Relaxed crystal structures

Ba4Ni3O10 (Cmce), relaxed in r2SCAN:
{"group": "Cmce", "cell": {"a": 5.639, "b": 12.978, "c": 12.713}, "sites": [["Ba", "8f", 0, 0.0399, 0.3581], ["Ba", "8f", 0, 0.2473, 0.1169], ["Ni", "4a", 0, 0, 0], ["Ni", "8f", 0, 0.1205, 0.8489], ["O", "8e", 0.25, 0.3936, 0.25], ["O", "8f", 0, 0.0328, 0.1424], ["O", "8f", 0, 0.2388, 0.3497], ["O", "16g", 0.2149, 0.1026, 0.9612]]}

Sr4Ni3O10 (Cmce), relaxed in r2SCAN:
{"group": "Cmce", "cell": {"a": 5.388, "b": 12.298, "c": 12.547}, "sites": [["Sr", "8f", 0, 0.0336, 0.3587], ["Sr", "8f", 0, 0.2418, 0.121], ["Ni", "4a", 0, 0, 0], ["Ni", "8f", 0, 0.1253, 0.8487], ["O", "8e", 0.25, 0.3945, 0.25], ["O", "8f", 0, 0.0359, 0.1433], ["O", "8f", 0, 0.2274, 0.3414], ["O", "16g", 0.2257, 0.1084, 0.9625]]}

Sr4Ni3O10 (P21/c), relaxed in r2SCAN:
{"group": "P2_1/c", "cell": {"a": 6.773, "b": 12.352, "c": 5.371, "beta": 112.3}, "sites": [["Sr", "4e", 0.0752, 0.14, 0.5249], ["Sr", "4e", 0.4785, 0.1105, 0.2328], ["Ni", "2a", 0, 0, 0], ["Ni", "4e", 0.2499, 0.6526, 0.6426], ["O", "4e", 0.0679, 0.1474, 0.0126], ["O", "4e", 0.2103, 0.5288, 0.8327], ["O", "4e", 0.2107, 0.5458, 0.3808], ["O", "4e", 0.2402, 0.7271, 0.9421], ["O", "4e", 0.4595, 0.1474, 0.7254]]}

Sr4Co3O10 (P21/c), relaxed in r2SCAN:
{"group": "P2_1/c", "cell": {"a": 6.79, "b": 12.3, "c": 5.402, "beta": 112.73}, "sites": [["Sr", "4e", 0.0706, 0.1398, 0.5232], ["Sr", "4e", 0.4777, 0.1039, 0.2299], ["Co", "2a", 0, 0, 0], ["Co", "4e", 0.2546, 0.6527, 0.6437], ["O", "4e", 0.0688, 0.1496, 0.0143], ["O", "4e", 0.2051, 0.5293, 0.8297], ["O", "4e", 0.2136, 0.5447, 0.3794], ["O", "4e", 0.2489, 0.7292, 0.9493], ["O", "4e", 0.4618, 0.1395, 0.7153]]}

Ca4Ni3O10 (P21/c), relaxed in r2SCAN:
{"group": "P2_1/c", "cell": {"a": 6.445, "b": 12.155, "c": 5.16, "beta": 111.4}, "sites": [["Ca", "4e", 0.0734, 0.1369, 0.5174], ["Ca", "4e", 0.4639, 0.1144, 0.2159], ["Ni", "2a", 0, 0, 0], ["Ni", "4e", 0.2565, 0.6544, 0.6637], ["O", "4e", 0.0708, 0.1491, -0.0064], ["O", "4e", 0.2189, 0.522, 0.8439], ["O", "4e", 0.2199, 0.552, 0.379], ["O", "4e", 0.248, 0.7175, 0.9857], ["O", "4e", 0.4413, 0.1557, 0.71]]}

Ca4Ni3O10 (Pbca), relaxed in r2SCAN:
{"group": "Pbca", "cell": {"a": 5.193, "b": 5.218, "c": 26.579}, "sites": [["Ca", "8c", 1.0086, 0.548, 0.0691], ["Ca", "8c", 0.0036, 0.465, 0.2038], ["Ni", "4a", 0, 0, 0], ["Ni", "8c", 0.0014, 0.0021, 0.1396], ["O", "8c", 0.2048, 0.2938, 0.0109], ["O", "8c", 0.925, 0.9915, 0.0695], ["O", "8c", 0.2069, 0.2955, 0.1298], ["O", "8c", 0.7889, 0.7152, 0.1498], ["O", "8c", 0.0417, 0.0026, 0.21]]}

Cd4Ni3O10 (P21/c), relaxed in r2SCAN:
{"group": "P2_1/c", "cell": {"a": 6.354, "b": 11.761, "c": 5.348, "beta": 110.08}, "sites": [["Cd", "4e", 0.0882, 0.1348, 0.518], ["Cd", "4e", 0.4539, 0.1267, 0.1891], ["Ni", "2a", 0, 0, 0], ["Ni", "4e", 0.2597, 0.6567, 0.6655], ["O", "4e", 0.0571, 0.1502, 0.9372], ["O", "4e", 0.2448, 0.5066, 0.8102], ["O", "4e", 0.1976, 0.567, 0.3577], ["O", "4e", 0.2513, 0.7064, 0.9987], ["O", "4e", 0.435, 0.1653, 0.7619]]}

Ca4Ni3O10 (Pbca), relaxed in r2SCAN:
{"group": "Pbca", "cell": {"a": 5.191, "b": 12.064, "c": 12.113}, "sites": [["Ca", "8c", 0.489, 0.0355, 0.1411], ["Ca", "8c", 0.0034, 0.2357, 0.0884], ["Ni", "4a", 0, 0, 0], ["Ni", "8c", 0.5472, 0.1292, 0.6538], ["O", "8c", 0.9637, 0.0367, 0.1514], ["O", "8c", 0.7505, 0.103, 0.5233], ["O", "8c", 0.2818, 0.1078, 0.5537], ["O", "8c", 0.875, 0.1333, 0.7173], ["O", "8c", 0.5384, 0.2769, 0.6294]]}

Ca4Ni3O10 (C2/m), relaxed in r2SCAN:
{"group": "C2/m", "cell": {"a": 6.606, "b": 15.564, "c": 4.812, "beta": 124.94}, "sites": [["Ca", "4g", 0, 0.2208, 0], ["Ca", "4h", 0, 0.3996, 0.5], ["Ni", "2a", 0, 0, 0], ["Ni", "4h", 0, 0.0929, 0.5], ["O", "4i", 0.1959, 0, 0.4756], ["O", "8j", 0.1748, 0.089, 0.9631], ["O", "8j", 0.2191, 0.1754, 0.5579]]}

Ca4Ni3O10 (P21/c), relaxed in r2SCAN:
{"group": "P2_1/c", "cell": {"a": 12.041, "b": 12.155, "c": 5.164, "beta": 92.18}, "sites": [["Ca", "4e", 0.0152, 0.0873, 0.2417], ["Ca", "4e", 0.214, 0.1357, 0.7305], ["Ca", "4e", 0.2854, 0.6413, 0.2658], ["Ca", "4e", 0.4827, 0.6208, 0.7648], ["Ni", "4e", 0.1208, 0.654, 0.7888], ["Ni", "4e", 0.2553, 0.5037, 0.7522], ["Ni", "4e", 0.3784, 0.1537, 0.2154], ["O", "4e", 0.0261, 0.1241, 0.7406], ["O", "4e", 0.1114, 0.7167, 0.1174], ["O", "4e", 0.1468, 0.5549, 0.5226], ["O", "4e", 0.15, 0.5259, 0.9923], ["O", "4e", 0.2147, 0.1441, 0.2109], ["O", "4e", 0.2869, 0.6558, 0.7942], ["O", "4e", 0.3625, 0.0206, 0.0159], ["O", "4e", 0.3639, 0.0509, 0.4814], ["O", "4e", 0.3696, 0.219, 0.8919], ["O", "4e", 0.4707, 0.662, 0.2644]]}

Sr4Ni3O10 (Pbca), relaxed in r2SCAN:
{"group": "Pbca", "cell": {"a": 5.373, "b": 12.496, "c": 12.387}, "sites": [["Sr", "8c", 0.4901, 0.0373, 0.1401], ["Sr", "8c", 0.0057, 0.2397, 0.1118], ["Ni", "4a", 0, 0, 0], ["Ni", "8c", 0.5182, 0.1247, 0.6526], ["O", "8c", 0.984, 0.0344, 0.1467], ["O", "8c", 0.7315, 0.1053, 0.53], ["O", "8c", 0.2788, 0.106, 0.5447], ["O", "8c", 0.8187, 0.1177, 0.729], ["O", "8c", 0.5121, 0.2704, 0.6494]]}

Sr4Ni3O10 (I4/mmm), relaxed in r2SCAN:
{"group": "I4/mmm", "cell": {"a": 3.809, "c": 27.365}, "sites": [["Sr", "4e", 0, 0, 0.5687], ["Sr", "4e", 0, 0, 0.6999], ["Ni", "2a", 0, 0, 0], ["Ni", "4e", 0, 0, 0.1413], ["O", "4c", 0, 0.5, 0], ["O", "4e", 0, 0, 0.0684], ["O", "8g", 0, 0.5, 0.1365], ["O", "4e", 0, 0, 0.2086]]}
